Relaxed structures: Pa-3 PdAs2(100) on I-4 ZnGa2Te4(100)

2 cells of PdAs2(100) on 1 of ZnGa2Te4(100), with [010] along [010]; the film is strained by −0.5% and −1.6% in the plane and +0.9% along its normal. The learned potential PET-MAD placed the film on the substrate, for up to three pairs of terminations. DFT then relaxed up to 6 Å on each side of the interface, with the rest of the substrate held and the rest of the film rigid, and the same atoms of each slab alone.

The interface (32 As, 16 Ga, 16 Pd, 32 Te and 8 Zn atoms), relaxed in r2SCAN+rVV10:
104
Lattice="5.9775 0 0 0 11.8225 0 0 0 50.4" pbc="T T F"
Te 4.536 7.309 7.325
Te 1.435 10.416 7.413
Ga 5.94 8.798 8.832
Zn 3.367 6.391 9.348
Ga 2.614 11.374 9.415
Te 1.415 1.615 10.418
Te 4.578 4.334 10.439
Te 1.5 7.566 10.679
Te 4.485 10.184 10.676
Zn 0.006 0.038 12.062
Ga 3.004 2.971 12.058
Ga 0.007 5.898 12.05
Te 4.397 7.489 13.449
Te 1.596 10.245 13.465
Te 1.393 4.334 13.637
Te 4.569 1.577 13.652
Ga 2.989 0 15.045
Zn 2.989 5.911 15.045
Ga 0 8.867 15.045
Te 1.409 1.577 16.438
Te 4.585 4.334 16.454
Te 1.58 7.489 16.641
Te 4.381 10.245 16.625
Zn 0 0 18.034
Ga 2.989 2.956 18.034
Ga 0 5.911 18.034
Te 4.397 7.489 19.427
Te 1.596 10.245 19.442
Te 4.569 1.577 19.63
Te 1.393 4.334 19.614
Ga 2.989 0 21.023
Zn 2.989 5.911 21.023
Ga 0 8.867 21.023
Te 1.409 1.577 22.415
Te 4.585 4.334 22.431
Te 1.58 7.489 22.619
Te 4.381 10.245 22.603
Zn 0 0 24.011
Ga 2.989 2.956 24.011
Ga 0 5.911 24.011
Te 4.397 7.489 25.404
Te 1.596 10.245 25.42
Te 4.569 1.577 25.607
Te 1.393 4.334 25.591
Zn 2.813 6.063 26.996
Ga 5.97 8.897 26.984
Ga 2.991 11.767 27.004
Te 1.388 1.575 28.262
Te 4.57 4.771 28.416
Te 4.448 10.218 28.614
Te 1.651 7.746 28.682
Zn 5.766 0.344 29.942
Ga 0.085 6.238 30.104
Ga 3.588 3.664 30.517
Te 3.234 1.043 30.652
Te 1.037 3.896 30.838
As 5.808 0.641 32.519
As 4.219 9.556 32.506
As 5.659 6.627 32.568
As 4.259 3.705 32.831
Pd 3.556 1.422 33.36
Pd 0.528 4.421 33.391
Pd 3.47 7.396 33.357
Pd 0.472 10.296 33.368
As 1.163 8.044 33.887
As 2.83 10.942 33.929
As 1.228 2.093 33.958
As 2.778 5.147 34.021
As 4.184 2.171 35.646
As 4.173 8.116 35.613
As 5.774 11.053 35.607
As 5.794 5.117 35.654
Pd 0.514 1.488 36.309
Pd 3.489 4.454 36.327
Pd 0.497 7.397 36.279
Pd 3.474 10.369 36.314
As 2.799 0.811 37.029
As 1.209 3.754 37.038
As 2.797 6.734 37.013
As 1.177 9.68 37.004
As 5.78 0.806 38.623
As 4.203 3.762 38.622
As 5.78 6.717 38.623
As 4.203 9.674 38.622
Pd 3.503 1.497 39.331
Pd 0.502 4.452 39.331
Pd 3.503 7.408 39.331
Pd 0.502 10.364 39.331
As 1.204 2.174 40.026
As 2.799 5.13 40.026
As 1.204 8.085 40.026
As 2.799 11.042 40.026
As 4.17 2.106 41.757
As 5.814 5.064 41.752
As 4.17 8.018 41.757
As 5.814 10.975 41.752
Pd 0.552 1.459 42.272
Pd 3.457 4.417 42.269
Pd 0.552 7.371 42.272
Pd 3.457 10.328 42.269
As 2.735 0.693 43.071
As 1.273 3.65 43.07
As 2.735 6.605 43.071
As 1.273 9.562 43.07

The strained slab of Pa-3 PdAs2(100) alone (32 As and 16 Pd atoms), relaxed in r2SCAN+rVV10:
48
Lattice="5.9775 0 0 0 11.8225 0 0 0 24" pbc="T T F"
As 5.712 0.517 6.786
As 4.236 3.473 6.786
As 5.712 6.429 6.786
As 4.236 9.384 6.786
Pd 3.503 1.303 7.615
Pd 0.466 4.258 7.615
Pd 3.504 7.214 7.615
Pd 0.466 10.17 7.615
As 1.147 1.957 8.101
As 2.822 4.913 8.1
As 1.147 7.869 8.101
As 2.822 10.824 8.1
As 4.175 2.172 9.786
As 5.772 5.128 9.787
As 4.175 8.083 9.786
As 5.772 11.039 9.787
Pd 0.506 1.473 10.492
Pd 3.463 4.429 10.491
Pd 0.506 7.384 10.492
Pd 3.463 10.34 10.491
As 2.788 0.794 11.186
As 1.182 3.749 11.186
As 2.788 6.705 11.186
As 1.182 9.661 11.186
As 5.762 0.767 12.803
As 4.185 3.723 12.802
As 5.762 6.678 12.803
As 4.185 9.634 12.802
Pd 3.485 1.458 13.511
Pd 0.484 4.413 13.511
Pd 3.485 7.369 13.511
Pd 0.484 10.324 13.511
As 1.185 2.134 14.207
As 2.781 5.091 14.206
As 1.185 8.046 14.207
As 2.781 11.003 14.206
As 4.152 2.067 15.937
As 5.796 5.025 15.932
As 4.152 7.979 15.937
As 5.796 10.936 15.932
Pd 3.439 4.378 16.449
Pd 3.439 10.289 16.449
Pd 0.533 1.42 16.452
Pd 0.533 7.332 16.452
As 1.255 3.611 17.25
As 1.255 9.523 17.25
As 2.716 0.654 17.251
As 2.716 6.566 17.251
